Relaxed structures: Al0.375Ga0.625As0.25Sb0.75/Al0.3125Ga0.6875Sb on AlSb(001)

Each layer is strained to the substrate's lattice, and an alloy is one quasirandom cell.

Bulk Al0.375Ga0.625As0.25Sb0.75, strained in its (001) plane (6 Al, 4 As, 10 Ga and 12 Sb atoms), relaxed in r2SCAN+rVV10:
32
Lattice="8.7186 0 0 0 8.7186 0 0 0 11.7323" pbc="T T T"
Ga 4.358 4.461 0.615
Al 4.354 8.606 0.646
Al 0.006 4.381 0.703
Al 0.007 8.698 0.764
Sb 2.221 4.401 2.207
Sb 6.501 4.4 2.204
Sb 2.22 8.686 2.22
Sb 6.501 8.687 2.211
Ga 2.203 2.174 3.672
Ga 6.517 2.173 3.672
Ga 2.281 6.555 3.784
Ga 6.439 6.556 3.781
Sb 0.002 2.152 5.185
Sb 4.358 2.166 5.188
Sb 0.002 6.561 5.187
As 4.359 6.571 5.195
Ga 4.361 4.463 6.528
Ga 8.716 4.373 6.624
Ga 4.353 8.636 6.662
Al 0.002 8.691 6.788
Sb 2.212 4.383 8.063
Sb 6.504 4.386 8.07
As 2.216 8.681 8.061
As 6.5 8.676 8.055
Ga 2.212 2.075 9.426
Al 6.513 2.058 9.412
Ga 2.276 6.633 9.518
Al 6.428 6.647 9.52
Sb 0.007 2.144 10.934
Sb 0.003 6.574 10.928
As 4.356 6.57 10.937
Sb 4.357 2.156 10.958

A superlattice of the two layers (18 Al, 5 As, 30 Ga and 43 Sb atoms), relaxed in r2SCAN:
96
Lattice="8.7186 0 0 0 8.7186 0 0 0 35.891" pbc="T T T"
Al 4.355 0.007 0.677
Al 0.004 4.39 0.746
Ga 4.356 4.358 0.716
Al 0.004 8.692 0.702
Sb 2.194 8.7 2.212
Sb 6.524 8.704 2.206
Sb 2.206 4.382 2.261
Sb 6.513 4.38 2.256
Ga 2.173 2.159 3.712
Ga 6.545 2.16 3.713
Ga 2.285 6.567 3.786
Ga 6.435 6.568 3.781
Sb 0.002 2.148 5.241
Sb 4.358 2.159 5.189
Sb 0.001 6.573 5.189
As 4.359 6.58 5.2
Ga 4.361 4.463 6.532
Ga 8.715 4.39 6.639
Ga 4.353 8.639 6.667
Al 0.001 8.683 6.809
Sb 2.214 4.387 8.071
Sb 6.503 4.39 8.079
As 2.217 8.68 8.063
As 6.498 8.674 8.06
Ga 2.213 2.068 9.427
Al 6.515 2.053 9.411
Ga 2.28 6.641 9.517
Al 6.429 6.653 9.521
Sb 0.007 2.135 10.933
Sb 0.005 6.587 10.925
As 4.358 6.58 10.928
Sb 4.36 2.15 10.951
Ga 4.358 4.468 12.312
Al 0.006 4.383 12.405
Al 4.355 8.605 12.381
Al 0.007 8.698 12.511
Sb 2.225 4.403 13.891
Sb 6.498 4.403 13.888
Sb 2.228 8.685 13.964
Sb 6.494 8.685 13.957
Ga 2.226 2.204 15.378
Ga 6.495 2.202 15.376
Ga 2.284 6.524 15.497
Ga 6.437 6.525 15.497
Sb 0.001 2.193 16.847
Sb 4.36 2.195 16.929
Sb 0.004 6.526 16.904
As 4.358 6.517 16.918
Al 4.356 8.596 18.318
Al 0.002 0.007 18.386
Al 0 4.352 18.407
Ga 4.356 4.46 18.351
Sb 2.2 4.376 19.902
Sb 6.516 4.382 19.893
Sb 2.197 8.702 19.887
Sb 6.519 8.694 19.877
Ga 2.21 2.176 21.396
Al 6.511 2.174 21.391
Ga 2.177 6.542 21.427
Ga 6.541 6.541 21.422
Sb 0.008 2.178 22.893
Sb 4.354 2.176 22.944
Sb 4.362 6.541 22.929
Sb 8.716 6.539 22.932
Ga 0.001 0.005 24.432
Ga 0.001 4.352 24.427
Ga 4.358 4.364 24.441
Ga 4.358 8.712 24.444
Sb 2.176 4.365 25.945
Sb 6.542 4.356 25.947
Sb 2.179 8.712 25.949
Sb 6.539 0.002 25.951
Al 2.181 2.181 27.469
Ga 6.535 2.18 27.464
Ga 2.179 6.537 27.459
Ga 6.539 6.537 27.46
Sb 4.368 2.185 28.992
Sb 8.709 2.175 28.984
Sb 0.002 6.543 28.975
Sb 4.357 6.534 28.981
Ga 4.36 4.363 30.507
Al 8.715 4.363 30.496
Al 4.362 8.717 30.519
Al 8.716 8.714 30.517
Sb 2.179 0.002 32.049
Sb 2.182 4.356 32.022
Sb 6.535 4.367 32.023
Sb 6.539 8.712 32.051
Ga 2.187 6.526 33.546
Ga 2.175 2.191 33.561
Al 6.547 2.192 33.564
Ga 6.531 6.526 33.553
Sb 0.009 2.195 35.109
Sb 4.352 2.2 35.069
Sb 0.002 6.527 35.053
Sb 4.357 6.522 35.07
